Relaxed structures: P4/mmm FePd(001) on Fm-3m TiC(100)

5 cells of FePd(001) on 4 of TiC(100), with [2-10] along [011]; the film is strained by +1.3% and +1.3% in the plane and −1.5% along its normal. The learned potential PET-MAD placed the film on the substrate, for up to three pairs of terminations. DFT then relaxed up to 6 Å on each side of the interface, with the rest of the substrate held and the rest of the film rigid, and the same atoms of each slab alone.

The interface (24 C, 20 Fe, 20 Pd and 24 Ti atoms), relaxed in r2SCAN+rVV10:
88
Lattice="6.1178 0 0 0 6.1178 0 0 0 40.32" pbc="T T F"
C 3.058 0 7.36
C 6.117 0 7.36
C 3.058 3.059 7.36
C 6.117 3.059 7.36
Ti 1.528 1.53 7.461
Ti 4.587 1.53 7.461
Ti 1.528 4.589 7.461
Ti 4.587 4.589 7.461
C 1.528 1.529 9.534
C 4.587 1.529 9.534
C 1.528 4.588 9.534
C 4.587 4.588 9.534
Ti 3.058 0.002 9.55
Ti 6.117 0.002 9.55
Ti 3.058 3.061 9.55
Ti 6.117 3.061 9.55
Ti 1.528 1.532 11.695
Ti 4.587 1.532 11.695
C 0 3.058 11.687
C 3.059 3.058 11.687
Ti 1.528 4.591 11.695
Ti 4.587 4.591 11.695
C 0 6.117 11.687
C 3.059 6.117 11.687
Ti 3.063 0.006 13.838
Ti 6.111 0.006 13.838
Ti 3.063 3.054 13.838
Ti 6.111 3.054 13.838
C 1.529 1.53 13.867
C 4.587 1.53 13.861
C 1.529 4.589 13.871
C 4.587 4.589 13.867
Ti 1.527 4.588 15.92
Ti 1.528 1.53 15.981
Ti 4.588 1.53 15.982
C 0.004 3.073 16.032
C 3.043 3.065 16.035
Ti 4.586 4.588 15.982
C 0.013 6.112 16.029
C 3.051 6.104 16.032
Ti 0.007 0.063 18.091
Ti 3.049 2.991 18.101
Ti 6.05 3.068 18.098
Ti 3.123 6.11 18.094
C 4.587 1.529 18.185
C 1.53 1.529 18.393
C 4.587 4.591 18.393
C 1.529 4.592 18.791
Fe 1.851 0.32 20.195
Fe 4.659 1.507 20.184
Fe 1.18 2.742 20.199
Fe 3.371 4.269 20.194
Fe 5.795 4.937 20.198
Pd 2.794 2.151 22.031
Pd 0.295 0.912 22.079
Pd 5.219 3.342 22.051
Pd 1.54 4.593 22.13
Pd 3.98 5.841 22.059
Fe 2.163 0.34 23.89
Fe 4.59 1.538 23.904
Fe 0.931 2.733 23.886
Fe 3.401 3.968 23.885
Fe 5.793 5.199 23.891
Pd 0.316 0.92 25.72
Pd 2.763 2.143 25.72
Pd 5.21 3.367 25.72
Pd 1.54 4.591 25.72
Pd 3.987 5.814 25.72
Fe 2.151 0.308 27.554
Fe 4.598 1.532 27.554
Fe 0.928 2.755 27.554
Fe 3.375 3.979 27.554
Fe 5.822 5.202 27.554
Pd 0.316 0.92 29.387
Pd 2.763 2.143 29.387
Pd 5.21 3.367 29.387
Pd 1.54 4.591 29.387
Pd 3.987 5.814 29.387
Fe 2.151 0.308 31.22
Fe 4.598 1.532 31.22
Fe 0.928 2.755 31.22
Fe 3.375 3.979 31.22
Fe 5.822 5.202 31.22
Pd 0.316 0.92 33.054
Pd 2.763 2.143 33.054
Pd 5.21 3.367 33.054
Pd 1.54 4.591 33.054
Pd 3.987 5.814 33.054

The strained slab of P4/mmm FePd(001) alone (20 Fe and 20 Pd atoms), relaxed in r2SCAN+rVV10:
40
Lattice="6.1178 0 0 0 6.1178 0 0 0 25.92" pbc="T T F"
Fe 2.148 0.305 6.556
Fe 4.595 1.529 6.556
Fe 0.925 2.752 6.556
Fe 3.372 3.976 6.556
Fe 5.819 5.2 6.556
Pd 0.313 0.917 8.362
Pd 2.76 2.141 8.362
Pd 5.207 3.364 8.362
Pd 1.536 4.588 8.362
Pd 3.983 5.811 8.362
Fe 2.148 0.305 10.215
Fe 4.595 1.529 10.215
Fe 0.925 2.752 10.215
Fe 3.372 3.976 10.215
Fe 5.819 5.2 10.215
Pd 0.313 0.917 12.043
Pd 2.76 2.141 12.043
Pd 5.207 3.364 12.043
Pd 1.536 4.588 12.043
Pd 3.983 5.811 12.043
Fe 2.148 0.305 13.877
Fe 4.595 1.529 13.877
Fe 0.925 2.752 13.877
Fe 3.372 3.976 13.877
Fe 5.819 5.2 13.877
Pd 0.313 0.917 15.71
Pd 2.76 2.141 15.71
Pd 5.207 3.364 15.71
Pd 1.536 4.588 15.71
Pd 3.983 5.811 15.71
Fe 2.148 0.305 17.543
Fe 4.595 1.529 17.543
Fe 0.925 2.752 17.543
Fe 3.372 3.976 17.543
Fe 5.819 5.2 17.543
Pd 0.313 0.917 19.377
Pd 2.76 2.141 19.377
Pd 5.207 3.364 19.377
Pd 1.536 4.588 19.377
Pd 3.983 5.811 19.377
